Relaxed structures from a DFT study of the (31-43) twin boundary in hcp Os

They can include metastable forms and reference structures, such as a clean host or a free molecule. Learned potentials proposed many of the starting structures, and made any amorphous part.

One form of the boundary (Os80), relaxed in r2SCAN:
80
Lattice="5.1125 0 0 1.4467 9.1662 0 0 0 24.5829" pbc="T T T"
Os 4.222 7.362 0.011
Os 1.672 7.977 0.542
Os 2.04 0.78 0.622
Os 4.585 1.39 1.085
Os 1.319 3.342 1.114
Os 3.882 3.943 1.722
Os 5.667 5.921 1.88
Os 3.134 6.522 2.356
Os 4.968 8.47 2.373
Os 2.396 9.049 2.9
Os 2.734 1.904 2.992
Os 5.339 2.517 3.364
Os 2.026 4.445 3.44
Os 4.606 5.037 4.388
Os 1.314 7.041 4.468
Os 4.184 0.462 4.613
Os 3.864 7.719 4.622
Os 5.251 2.619 5.817
Os 2.005 4.535 5.781
Os 2.679 1.965 6.201
Os 2.359 9.086 6.325
Os 3.073 6.608 6.912
Os 4.901 8.527 6.859
Os 5.613 5.972 7.346
Os 3.806 3.984 7.534
Os 4.541 1.453 8.117
Os 1.242 3.404 8.075
Os 1.99 0.839 8.579
Os 1.62 8.027 8.664
Os 4.171 7.426 9.224
Os 2.325 5.485 9.304
Os 4.889 4.877 9.803
Os 3.091 2.91 9.902
Os 0.524 2.291 10.415
Os 3.8 0.344 10.516
Os 2.699 8.895 10.991
Os 5.982 6.943 11.092
Os 3.41 6.323 11.595
Os 1.618 4.354 11.707
Os 4.179 3.734 12.199
Os 2.338 1.805 12.302
Os 4.887 1.189 12.833
Os 4.52 8.386 12.914
Os 5.24 5.824 13.406
Os 1.974 7.776 13.377
Os 2.677 5.224 14.013
Os 0.893 3.245 14.172
Os 3.426 2.644 14.647
Os 1.591 0.696 14.664
Os 4.163 0.117 15.192
Os 3.825 7.263 15.283
Os 4.533 4.721 15.732
Os 1.22 6.649 15.656
Os 1.953 4.129 16.679
Os 5.245 2.125 16.759
Os 2.695 1.447 16.913
Os 2.375 8.704 16.904
Os 4.554 4.631 18.072
Os 1.308 6.548 18.109
Os 3.881 7.201 18.493
Os 4.201 0.081 18.616
Os 1.658 0.64 19.151
Os 3.486 2.558 19.203
Os 0.947 3.194 19.637
Os 2.753 5.182 19.825
Os 5.317 5.763 20.367
Os 2.018 7.713 20.409
Os 4.57 8.327 20.87
Os 4.94 1.139 20.955
Os 2.388 1.74 21.515
Os 4.234 3.681 21.595
Os 1.67 4.289 22.095
Os 3.468 6.256 22.193
Os 6.035 6.875 22.706
Os 2.759 8.823 22.807
Os 3.861 0.271 23.282
Os 0.577 2.223 23.383
Os 3.149 2.843 23.887
Os 4.941 4.813 23.998
Os 2.38 5.432 24.491

One form of the boundary (Os80), relaxed in r2SCAN:
80
Lattice="5.1125 0 0 1.4467 9.1662 0 0 0 24.5813" pbc="T T T"
Os 1.314 7.428 0.249
Os 1.66 0.231 0.36
Os 4.211 0.85 0.853
Os 0.94 2.78 0.955
Os 3.503 3.395 1.487
Os 5.317 5.365 1.567
Os 2.751 5.975 2.03
Os 4.596 7.927 2.059
Os 2.046 8.527 2.665
Os 2.385 1.34 2.825
Os 4.964 1.941 3.3
Os 1.686 3.888 3.317
Os 4.227 4.467 3.845
Os 6.011 6.488 3.937
Os 3.504 7.103 4.309
Os 5.305 9.03 4.385
Os 1.326 0.454 5.338
Os 3.146 2.458 5.419
Os 0.584 3.137 5.565
Os 2.351 5.046 5.557
Os 5.286 9.116 6.725
Os 3.42 7.2 6.762
Os 5.96 6.546 7.146
Os 4.193 4.502 7.268
Os 1.624 3.942 7.803
Os 4.908 2.023 7.854
Os 2.335 1.388 8.289
Os 1.975 8.566 8.478
Os 4.524 7.985 9.02
Os 2.71 6.034 9.061
Os 5.271 5.42 9.523
Os 3.454 3.443 9.608
Os 4.16 0.901 10.248
Os 0.894 2.841 10.167
Os 1.612 0.292 10.747
Os 1.26 7.491 10.845
Os 3.806 6.872 11.359
Os 1.969 4.925 11.46
Os 4.533 4.31 11.934
Os 2.704 2.358 12.035
Os 5.245 1.738 12.539
Os 4.9 8.935 12.65
Os 2.348 8.316 13.143
Os 5.619 6.386 13.246
Os 3.056 5.771 13.778
Os 1.242 3.801 13.858
Os 1.963 1.24 14.35
Os 3.809 3.191 14.321
Os 4.513 0.639 14.956
Os 4.174 7.827 15.116
Os 4.873 5.278 15.608
Os 1.595 7.226 15.59
Os 2.332 4.7 16.135
Os 0.548 2.678 16.227
Os 3.056 2.063 16.6
Os 1.254 0.136 16.675
Os 5.233 8.712 17.628
Os 3.413 6.708 17.71
Os 4.208 4.12 17.847
Os 5.975 6.029 17.856
Os 1.273 0.05 19.016
Os 3.139 1.966 19.052
Os 0.6 2.62 19.436
Os 2.367 4.665 19.559
Os 4.936 5.224 20.093
Os 1.651 7.143 20.145
Os 4.225 7.778 20.58
Os 4.584 0.6 20.768
Os 2.036 1.181 21.311
Os 3.849 3.132 21.352
Os 1.288 3.746 21.813
Os 3.105 5.724 21.898
Os 5.665 6.325 22.458
Os 2.399 8.266 22.538
Os 4.948 8.874 23.038
Os 5.299 1.675 23.136
Os 2.753 2.294 23.649
Os 4.59 4.241 23.75
Os 2.026 4.856 24.225
Os 3.855 6.808 24.326

One form of the boundary (Os84), relaxed in r2SCAN:
84
Lattice="5.1125 0 0 1.4467 9.1662 0 0 0 25.7789" pbc="T T T"
Os 2.673 4.49 0.269
Os 4.506 6.442 0.373
Os 1.952 7.062 0.841
Os 3.768 9.028 0.953
Os 4.879 0.464 1.476
Os 1.597 2.41 1.573
Os 4.154 3.034 2.043
Os 0.864 4.993 2.169
Os 3.411 5.602 2.66
Os 5.222 7.562 2.724
Os 2.66 8.177 3.234
Os 3.064 0.962 3.375
Os 0.496 1.553 3.921
Os 2.32 3.509 3.94
Os 4.873 4.086 4.446
Os 1.571 6.122 4.465
Os 4.122 6.717 5.015
Os 6.014 8.615 5.279
Os 2.007 0.045 5.548
Os 3.725 2.066 5.862
Os 3.057 4.679 6.25
Os 1.205 2.854 6.282
Os 5.684 5.351 6.652
Os 0.388 0.735 7.38
Os 2.654 7.343 7.42
Os 3.038 0.245 7.851
Os 5.263 6.972 8.426
Os 3.609 4.919 8.567
Os 4.242 2.377 9.03
Os 1.024 4.249 8.959
Os 1.651 1.748 9.551
Os 6.421 8.944 9.699
Os 2.083 6.378 10.213
Os 3.863 8.348 10.188
Os 4.657 5.819 10.783
Os 2.802 3.822 10.851
Os 5.348 3.224 11.349
Os 3.533 1.264 11.414
Os 0.973 0.656 11.947
Os 5.698 7.865 12.088
Os 1.336 5.288 12.631
Os 3.137 7.236 12.563
Os 3.886 4.677 13.159
Os 2.054 2.725 13.263
Os 4.607 2.104 13.73
Os 2.791 0.138 13.843
Os 1.68 8.702 14.366
Os 4.962 6.756 14.462
Os 2.405 6.132 14.933
Os 5.695 4.173 15.059
Os 3.149 3.564 15.55
Os 1.337 1.604 15.613
Os 3.899 0.989 16.123
Os 3.495 8.204 16.264
Os 4.239 5.657 16.83
Os 6.063 7.614 16.81
Os 1.687 5.08 17.335
Os 4.989 3.044 17.354
Os 2.437 2.45 17.905
Os 0.545 0.552 18.169
Os 4.552 9.121 18.437
Os 2.834 7.101 18.751
Os 3.503 4.487 19.139
Os 5.354 6.313 19.171
Os 0.876 3.816 19.542
Os 3.905 1.823 20.31
Os 6.172 8.431 20.269
Os 3.521 8.921 20.74
Os 1.297 2.194 21.316
Os 2.951 4.247 21.457
Os 5.536 4.917 21.849
Os 2.317 6.789 21.919
Os 4.908 7.418 22.44
Os 0.138 0.222 22.589
Os 2.696 0.818 23.078
Os 4.476 2.789 23.102
Os 1.902 3.347 23.672
Os 3.757 5.344 23.741
Os 1.211 5.942 24.239
Os 3.026 7.902 24.303
Os 5.586 8.511 24.837
Os 0.862 1.301 24.978
Os 3.422 1.931 25.452
Os 5.224 3.878 25.521

One form of the boundary (Os80), relaxed in r2SCAN:
80
Lattice="5.1125 0 0 1.4467 9.1662 0 0 0 24.5817" pbc="T T T"
Os 1.225 4.318 0.242
Os 3.029 6.282 0.311
Os 5.58 6.891 0.82
Os 2.325 8.838 0.954
Os 3.421 0.266 1.5
Os 5.244 2.22 1.523
Os 2.683 2.799 2.032
Os 4.496 4.837 2.053
Os 1.936 5.43 2.6
Os 3.824 7.33 2.854
Os 1.265 7.927 3.132
Os 1.536 0.778 3.448
Os 0.866 3.389 3.832
Os 4.13 1.565 3.865
Os 3.493 4.06 4.238
Os 5.567 6.053 4.99
Os 4.752 8.613 4.963
Os 2.29 8.127 5.435
Os 3.069 5.689 6.008
Os 1.417 3.636 6.149
Os 3.945 2.968 6.547
Os 2.054 1.094 6.615
Os 4.574 0.464 7.129
Os 4.231 7.662 7.284
Os 5.004 5.096 7.791
Os 1.676 7.065 7.776
Os 0.61 2.536 8.433
Os 2.465 4.539 8.367
Os 3.156 1.941 8.936
Os 2.792 9.148 8.999
Os 5.344 8.538 9.531
Os 3.507 6.586 9.664
Os 0.943 5.959 10.141
Os 4.255 4.005 10.227
Os 1.691 3.388 10.733
Os 4.979 1.432 10.838
Os 2.422 0.819 11.33
Os 2.036 8.036 11.444
Os 4.591 7.422 11.933
Os 2.768 5.463 12.044
Os 5.334 4.848 12.532
Os 3.53 2.884 12.602
Os 0.98 2.276 13.111
Os 4.234 0.328 13.245
Os 1.315 6.946 13.814
Os 3.138 8.9 13.791
Os 2.063 4.329 14.344
Os 3.877 6.367 14.323
Os 4.624 3.737 14.891
Os 2.735 1.836 15.145
Os 5.294 1.239 15.423
Os 5.023 8.388 15.738
Os 5.693 5.777 16.123
Os 2.429 7.602 16.156
Os 3.066 5.106 16.528
Os 1.807 0.553 17.253
Os 0.992 3.113 17.281
Os 4.269 1.039 17.726
Os 3.49 3.477 18.299
Os 5.142 5.53 18.44
Os 2.614 6.198 18.838
Os 4.506 8.072 18.906
Os 1.985 8.702 19.42
Os 2.328 1.505 19.575
Os 4.883 2.101 20.067
Os 1.555 4.07 20.082
Os 4.094 4.628 20.658
Os 5.949 6.63 20.724
Os 3.403 7.225 21.227
Os 3.767 0.018 21.29
Os 1.215 0.628 21.822
Os 3.052 2.58 21.954
Os 5.616 3.207 22.432
Os 2.304 5.161 22.518
Os 4.868 5.778 23.023
Os 1.58 7.735 23.128
Os 4.137 8.347 23.621
Os 4.523 1.13 23.735
Os 1.968 1.744 24.224
Os 3.791 3.703 24.334

One form of the boundary (Os80), relaxed in r2SCAN:
80
Lattice="5.1125 0 0 1.4467 9.1662 0 0 0 24.5627" pbc="T T T"
Os 1.656 4.437 0.016
Os 3.449 6.395 0.077
Os 6.003 7.007 0.578
Os 2.724 8.972 0.75
Os 3.848 0.413 1.249
Os 0.567 2.355 1.308
Os 3.157 2.916 1.808
Os 4.938 4.967 1.858
Os 2.398 5.586 2.384
Os 4.195 7.465 2.486
Os 1.563 8.044 2.914
Os 1.938 0.944 3.153
Os 1.369 3.552 3.529
Os 4.55 1.563 3.773
Os 3.921 4.087 4.046
Os 4.644 8.671 4.76
Os 5.273 6.146 5.033
Os 2.092 8.135 5.278
Os 2.662 5.527 5.653
Os 0.84 3.461 5.892
Os 3.472 2.882 6.32
Os 1.675 1.003 6.422
Os 4.215 0.384 6.948
Os 3.88 7.499 6.999
Os 1.291 6.938 7.499
Os 4.572 4.996 7.557
Os 2.001 4.389 8.056
Os 5.28 2.424 8.228
Os 2.726 1.812 8.73
Os 2.379 9.021 8.791
Os 4.936 8.408 9.283
Os 3.095 6.455 9.41
Os 5.644 5.836 9.895
Os 3.813 3.892 9.98
Os 1.264 3.281 10.493
Os 4.572 1.303 10.594
Os 2.022 0.691 11.107
Os 1.639 7.913 11.192
Os 4.187 7.294 11.677
Os 2.347 5.341 11.805
Os 4.903 4.729 12.297
Os 3.11 2.771 12.358
Os 0.556 2.159 12.86
Os 3.835 0.194 13.031
Os 2.711 8.753 13.53
Os 5.992 6.811 13.589
Os 1.621 4.199 14.14
Os 3.402 6.25 14.089
Os 4.161 3.581 14.665
Os 2.364 1.701 14.767
Os 4.996 1.122 15.196
Os 4.621 8.223 15.434
Os 5.19 5.614 15.81
Os 2.009 7.603 16.055
Os 2.638 5.079 16.327
Os 1.915 0.496 17.042
Os 1.286 3.02 17.314
Os 4.467 1.031 17.559
Os 3.898 3.64 17.935
Os 5.719 5.705 18.173
Os 3.088 6.284 18.602
Os 4.884 8.164 18.704
Os 2.344 8.782 19.229
Os 2.679 1.667 19.28
Os 5.269 2.228 19.78
Os 1.988 4.17 19.839
Os 4.558 4.777 20.338
Os 1.279 6.742 20.509
Os 3.833 7.354 21.011
Os 4.18 0.146 21.072
Os 1.624 0.758 21.564
Os 3.464 2.711 21.692
Os 0.916 3.33 22.177
Os 2.746 5.274 22.262
Os 5.296 5.886 22.775
Os 1.987 7.864 22.876
Os 4.537 8.475 23.389
Os 4.92 1.253 23.473
Os 2.372 1.872 23.959
Os 4.212 3.825 24.086

One form of the boundary (Os80), relaxed in r2SCAN:
80
Lattice="5.1125 0 0 1.4467 9.1662 0 0 0 24.5628" pbc="T T T"
Os 5.652 6.455 0.241
Os 2.379 8.408 0.369
Os 5.282 1.812 0.922
Os 4.936 9.02 0.861
Os 2.724 2.424 1.423
Os 4.557 4.389 1.595
Os 2.015 4.996 2.095
Os 3.847 6.938 2.153
Os 1.658 0.384 2.703
Os 1.324 7.499 2.653
Os 4.231 1.003 3.229
Os 0.916 2.882 3.331
Os 3.396 3.461 3.76
Os 5.218 5.527 3.998
Os 4.648 8.135 4.374
Os 2.717 6.147 4.619
Os 2.088 8.671 4.891
Os 1.364 4.088 5.606
Os 1.993 1.564 5.878
Os 3.925 3.552 6.123
Os 4.494 0.944 6.498
Os 4.12 8.044 6.737
Os 1.639 7.465 7.166
Os 4.954 5.586 7.268
Os 0.601 2.916 7.844
Os 2.382 4.967 7.793
Os 3.123 2.355 8.344
Os 1.292 0.413 8.402
Os 5.28 8.972 8.902
Os 3.447 7.008 9.073
Os 4.212 4.437 9.636
Os 6.006 6.395 9.575
Os 1.656 3.825 10.128
Os 4.928 1.872 10.256
Os 2.364 1.253 10.741
Os 1.98 8.475 10.826
Os 4.543 7.864 11.339
Os 2.739 5.886 11.439
Os 3.472 3.33 12.037
Os 5.302 5.274 11.953
Os 0.908 2.711 12.522
Os 4.18 0.758 12.65
Os 1.623 0.146 13.142
Os 1.277 7.354 13.203
Os 3.835 6.742 13.705
Os 2.002 4.777 13.877
Os 2.712 2.228 14.434
Os 4.544 4.17 14.376
Os 5.235 1.667 14.934
Os 4.901 8.782 14.985
Os 2.328 8.164 15.51
Os 5.644 6.284 15.613
Os 3.163 5.705 16.041
Os 1.341 3.64 16.28
Os 1.911 1.031 16.655
Os 3.842 3.019 16.9
Os 4.472 0.496 17.172
Os 5.195 5.079 17.887
Os 4.566 7.603 18.159
Os 2.634 5.614 18.405
Os 2.065 8.223 18.78
Os 2.44 1.122 19.018
Os 4.92 1.701 19.447
Os 1.605 3.58 19.549
Os 4.177 4.199 20.075
Os 5.958 6.25 20.125
Os 3.436 6.811 20.625
Os 5.267 8.753 20.684
Os 1.279 0.194 21.183
Os 3.112 2.159 21.355
Os 0.553 2.771 21.856
Os 2.347 4.729 21.917
Os 4.903 5.341 22.41
Os 1.631 7.294 22.537
Os 4.195 7.913 23.022
Os 4.579 0.691 23.107
Os 2.016 1.302 23.62
Os 3.82 3.281 23.721
Os 1.257 3.892 24.234
Os 3.087 5.836 24.319

The cleaved cell (Os80), relaxed in r2SCAN:
80
Lattice="5.1125 0 0 1.4467 9.1662 0 0 0 37.5829" pbc="T T F"
Os 5.297 2.517 7.133
Os 1.983 4.479 7.115
Os 2.732 1.989 7.57
Os 0.937 0.062 7.729
Os 4.866 8.549 8.148
Os 3.091 6.639 8.228
Os 5.616 5.962 8.652
Os 3.809 4.008 8.813
Os 1.234 3.398 9.298
Os 4.555 1.437 9.415
Os 1.997 0.831 9.903
Os 1.609 8.025 9.958
Os 4.173 7.445 10.49
Os 2.336 5.5 10.576
Os 4.898 4.868 11.099
Os 3.072 2.918 11.208
Os 0.52 2.3 11.714
Os 3.804 0.346 11.813
Os 2.705 8.902 12.288
Os 5.978 6.956 12.377
Os 3.41 6.325 12.881
Os 1.62 4.356 13
Os 4.182 3.745 13.491
Os 2.338 1.815 13.594
Os 4.891 1.195 14.125
Os 4.519 8.388 14.209
Os 5.238 5.833 14.698
Os 1.974 7.779 14.667
Os 2.676 5.231 15.303
Os 0.893 3.252 15.466
Os 3.425 2.649 15.944
Os 1.591 0.699 15.959
Os 4.165 0.126 16.481
Os 3.827 7.27 16.573
Os 1.222 6.655 16.947
Os 4.534 4.731 17.022
Os 5.249 2.128 18.047
Os 1.952 4.133 17.956
Os 2.697 1.451 18.207
Os 2.376 8.707 18.198
Os 4.552 4.631 19.363
Os 1.308 6.548 19.399
Os 3.881 7.202 19.785
Os 4.202 0.083 19.914
Os 1.659 0.641 20.447
Os 3.487 2.559 20.497
Os 0.946 3.196 20.934
Os 2.754 5.185 21.118
Os 5.314 5.758 21.653
Os 2.015 7.71 21.7
Os 4.57 8.328 22.16
Os 4.936 1.142 22.253
Os 2.383 1.744 22.812
Os 4.231 3.677 22.887
Os 1.666 4.279 23.379
Os 3.474 6.251 23.483
Os 6.037 6.875 23.996
Os 2.762 8.829 24.093
Os 3.865 0.278 24.578
Os 0.568 2.229 24.694
Os 3.13 2.849 25.187
Os 4.955 4.796 25.285
Os 2.391 5.414 25.774
Os 4.22 7.374 25.868
Os 1.658 7.992 26.377
Os 2.042 0.781 26.485
Os 4.591 1.404 27.001
Os 1.316 3.344 27.079
Os 3.867 3.93 27.616
Os 5.697 5.901 27.682
Os 3.143 6.507 28.162
Os 4.936 8.469 28.282
Os 2.398 9.079 28.77
Os 2.761 1.864 28.924
Os 5.346 2.541 29.349
Os 2.007 4.45 29.426
Os 4.634 5.128 29.85
Os 1.32 7.055 30.009
Os 3.888 7.591 30.447
Os 4.239 0.38 30.468

The cleaved cell (Os80), relaxed in r2SCAN:
80
Lattice="5.1125 0 0 1.4467 9.1662 0 0 0 37.5829" pbc="T T F"
Os 2.388 9.05 6.883
Os 4.966 8.546 7.297
Os 3.156 6.635 7.445
Os 5.654 5.989 7.876
Os 3.894 4.059 8.027
Os 1.283 3.421 8.448
Os 4.629 1.483 8.511
Os 2.043 0.858 8.953
Os 1.705 8.033 9.127
Os 4.246 7.44 9.594
Os 2.414 5.466 9.703
Os 4.972 4.854 10.195
Os 3.129 2.903 10.285
Os 0.589 2.302 10.781
Os 3.87 0.359 10.912
Os 2.77 8.901 11.397
Os 6.04 6.947 11.511
Os 3.478 6.321 12.006
Os 1.678 4.348 12.115
Os 4.243 3.737 12.604
Os 2.398 1.813 12.694
Os 4.953 1.199 13.234
Os 4.587 8.39 13.317
Os 5.309 5.822 13.816
Os 2.04 7.779 13.782
Os 2.751 5.235 14.401
Os 0.959 3.251 14.576
Os 3.493 2.643 15.044
Os 1.658 0.702 15.057
Os 4.224 0.127 15.584
Os 3.894 7.264 15.692
Os 4.591 4.719 16.132
Os 1.296 6.641 16.062
Os 5.295 2.137 17.227
Os 2.004 4.127 17.158
Os 2.744 1.446 17.303
Os 2.423 8.714 17.3
Os 4.595 4.672 18.47
Os 1.341 6.579 18.512
Os 3.922 7.231 18.892
Os 4.245 0.105 19.014
Os 1.694 0.668 19.545
Os 3.522 2.596 19.575
Os 0.987 3.228 20.02
Os 2.79 5.215 20.222
Os 5.348 5.79 20.771
Os 2.058 7.743 20.807
Os 4.61 8.356 21.263
Os 4.974 1.174 21.352
Os 2.422 1.778 21.905
Os 4.27 3.709 21.991
Os 1.706 4.315 22.483
Os 3.504 6.286 22.593
Os 6.072 6.912 23.102
Os 2.797 8.859 23.19
Os 3.9 0.306 23.673
Os 0.613 2.269 23.791
Os 3.169 2.877 24.293
Os 4.989 4.83 24.381
Os 2.432 5.447 24.886
Os 4.256 7.409 24.99
Os 1.697 8.014 25.48
Os 2.077 0.806 25.567
Os 4.626 1.418 26.057
Os 1.343 3.378 26.184
Os 3.895 4.005 26.681
Os 5.725 5.948 26.801
Os 3.152 6.551 27.298
Os 4.998 8.509 27.394
Os 2.442 9.119 27.881
Os 2.828 1.917 27.984
Os 5.398 2.51 28.449
Os 2.064 4.506 28.637
Os 4.653 5.137 29.077
Os 1.311 7.073 29.136
Os 3.921 7.707 29.558
Os 4.234 0.469 29.708
Os 1.736 1.118 30.138
Os 3.547 3.027 30.281
Os 0.96 3.528 30.7
